Relaxed surfaces of Hg2Ta2O7 (Fd-3m)

Miller indices refer to the conventional cell with roughly a = 10.5 Å. A slab's termination, or an adsorbate's site, needn't be the most stable one. Unless it was free, the lattice is the bulk crystal's, which may come from another functional.

A (211) slab (20 Hg, 70 O and 20 Ta atoms), relaxed in r2SCAN with the first 44 atoms held:
110
Lattice="7.4117 0 0 0 18.1548 0 0 0 26.4097" pbc="T T F"
O 1.853 0.392 11.433
O 1.853 14.008 11.433
O 4.153 1.905 11.729
O 6.965 1.905 11.729
O 4.153 6.443 11.729
O 6.965 6.443 11.729
Ta 0 0 11.987
Ta 3.706 0 11.987
Hg 0 9.077 11.987
Hg 3.706 9.077 11.987
O 0.447 11.711 12.245
O 3.259 11.711 12.245
O 0.447 16.25 12.245
O 3.259 16.25 12.245
O 5.559 4.147 12.541
O 5.559 17.763 12.541
O 1.853 3.782 13.057
Hg 1.853 6.052 13.057
Ta 5.559 6.052 13.057
O 1.853 8.321 13.057
Ta 1.853 15.129 13.057
Hg 5.559 15.129 13.057
O 5.559 7.956 13.573
O 5.559 12.495 13.573
O 0.447 0.392 13.869
O 3.259 0.392 13.869
O 0.447 14.008 13.869
O 3.259 14.008 13.869
Hg 0 3.026 14.127
Hg 3.706 3.026 14.127
Ta 0 12.103 14.127
Ta 3.706 12.103 14.127
O 4.153 5.66 14.385
O 6.965 5.66 14.385
O 4.153 10.199 14.385
O 6.965 10.199 14.385
O 1.853 11.711 14.681
O 1.853 16.25 14.681
Ta 1.853 0 15.196
Hg 5.559 0 15.196
O 5.559 2.269 15.196
Hg 1.853 9.077 15.196
Ta 5.559 9.077 15.196
O 5.559 15.885 15.196
O 4.11 0.811 7.523
O 7.015 0.815 7.528
Hg 3.751 2.861 7.71
Hg 7.372 2.862 7.711
O 0.083 4.937 8.009
O 3.628 4.938 8.01
O 0.236 9.383 8.303
O 3.481 9.383 8.308
O 5.58 16.376 8.307
Hg 5.565 9.441 8.449
Ta 5.561 0.073 8.568
Hg 1.866 0.027 8.822
Ta 1.858 10.219 8.915
O 1.858 2.161 9.016
O 1.871 16.041 9.014
O 5.56 2.09 9.326
O 5.561 6.596 9.329
O 0.648 11.783 9.506
O 3.074 11.781 9.517
Ta 3.772 5.815 9.637
Ta 7.35 5.813 9.636
Hg 3.793 15.358 9.708
Hg 7.323 15.39 9.669
O 1.855 6.297 9.847
O 4.223 17.915 10.152
O 6.899 17.919 10.157
O 4.045 4.189 10.417
O 7.076 4.188 10.417
O 1.853 9.712 10.673
Hg 5.548 12.103 10.84
O 5.549 14.334 10.756
Hg 1.854 2.886 10.978
Ta 5.559 2.938 10.961
Ta 1.854 12.197 10.986
O 5.56 9.928 11.107
O 1.821 2.068 15.825
O 1.794 6.381 15.904
O 6.899 12.533 16.029
Ta 7.343 6.026 16.147
O 6.846 7.819 16.108
O 4.132 7.877 16.091
O 4.009 12.55 16.066
Ta 3.764 6.081 16.174
Hg 7.223 15.077 16.228
O 3.449 18.085 16.437
O 0.754 17.749 16.809
O 5.504 5.566 16.864
O 5.525 10.063 16.883
O 0.345 4.232 16.988
O 1.877 9.918 17.097
Ta 5.441 11.932 17.093
Hg 1.675 11.921 17.246
O 1.387 14.056 17.325
Ta 2.036 3.046 17.428
Hg 5.77 3.111 17.422
O 3.001 4.692 17.354
Hg 3.003 15.138 17.779
O 3.721 2.223 17.929
Ta 4.094 0.073 18.171
O 5.948 0.798 18.25
O 4.476 16.401 18.311
Ta 0.479 0.252 18.616
O 0.945 2.243 18.725
O 5.368 12.62 18.7
O 2.464 0.113 19.05
O 0.035 17.227 19.796

A (210) slab (20 Hg, 70 O and 20 Ta atoms), relaxed in r2SCAN with the first 47 atoms held:
110
Lattice="10.4817 0 0 -5.2408 11.7189 0 0 0 28.3976" pbc="T T F"
O 0.678 1.758 11.855
O 3.931 1.758 11.855
O 7.183 1.758 11.855
O 6.551 8.182 12.138
Ta 0 0 12.441
Hg 5.241 0 12.441
Hg -2.62 5.859 12.441
Ta 2.62 5.859 12.441
O 3.931 7.335 12.42
O 1.31 4.384 12.462
O -1.31 3.537 12.744
O -1.942 9.961 13.027
O 1.31 9.961 13.027
O 4.562 9.961 13.027
O 3.931 4.667 13.309
O 9.171 0.868 13.634
Hg 2.62 2.344 13.613
Ta 7.861 2.344 13.613
O 6.551 3.819 13.592
Hg 0 8.203 13.613
Ta 5.241 8.203 13.613
O 1.31 0.021 13.916
O -1.31 6.445 14.199
O 1.942 6.445 14.199
O 5.919 6.445 14.199
O 6.551 1.151 14.481
O 3.931 0.303 14.764
Hg 0 4.688 14.785
Ta 5.241 4.688 14.785
O -3.931 9.072 14.806
Ta -2.62 10.547 14.785
Hg 2.62 10.547 14.785
O 3.931 8.224 15.088
O 1.31 2.93 15.371
O 4.562 2.93 15.371
O 8.54 2.93 15.371
O -1.31 9.354 15.653
O 1.31 8.507 15.936
Hg 0 1.172 15.957
Ta 5.241 1.172 15.957
O 3.931 5.556 15.978
Hg -2.62 7.031 15.957
Ta 2.62 7.031 15.957
O 6.551 4.708 16.26
O -3.299 11.133 16.543
O 0.678 11.133 16.543
O 3.931 11.133 16.543
Hg 2.69 10.186 7.233
O 0.478 10.494 7.263
O 3.197 4.471 7.699
O 2.12 0.934 8.265
O 8.586 0.861 8.306
Hg 0.15 0.97 8.272
Hg 4.984 9.56 8.301
O 0.905 6.355 8.634
Ta 2.132 4.907 9
Ta 0.12 10.525 9.058
O -3.794 8.969 9.44
O 1.129 3.453 9.639
O 0.79 8.928 9.67
O 6.295 0.274 9.777
O 3.784 8.273 9.792
O -1.541 10.529 9.895
Ta 8.038 1.168 10.133
Hg 2.869 1.353 10.081
O 9.02 2.76 10.176
Ta 0.049 7.063 10.217
Hg 5.208 6.828 10.258
O 3.128 5.282 10.581
O -0.564 5.351 10.719
O -1.53 7.927 10.708
O 6.419 5.236 10.896
O 3.875 11.634 10.92
Ta -2.896 9.377 11.013
Ta -0.038 3.5 11.312
O -3.913 10.966 11.26
Hg 5.278 3.524 11.433
Hg 2.741 9.251 11.394
O 1.241 7.109 11.635
O -1.297 5.013 16.777
O 1.278 5.913 16.816
O 6.513 2.135 17.097
Hg 2.656 3.699 17.119
Hg 5.093 9.381 17.054
Ta 7.912 3.449 17.16
Ta 0.04 9.351 17.207
O 3.86 1.269 17.458
O -0.771 7.617 17.548
O 6.243 7.644 17.458
O 3.201 7.644 17.797
O 9.372 2.314 17.93
Ta -2.487 11.7 18.092
Ta -0.176 5.858 18.23
Hg 5.209 5.926 18.206
O -1.4 10.29 18.459
O 0.573 4.075 18.666
O 3.929 4.346 18.667
O 1.164 9.243 18.686
O 7.771 4.429 18.869
O 1.322 0.827 19.043
O -1.785 5.406 19.29
Ta 0.187 2.329 19.507
Ta 2.445 7.939 19.5
O 0.829 6.81 19.563
O 3.307 9.396 20.353
Hg 3.624 11.336 20.388
O 3.248 6.585 20.541
O 9.367 1.527 20.61
Hg 2.443 4.707 20.624
O 1.317 3.012 20.84
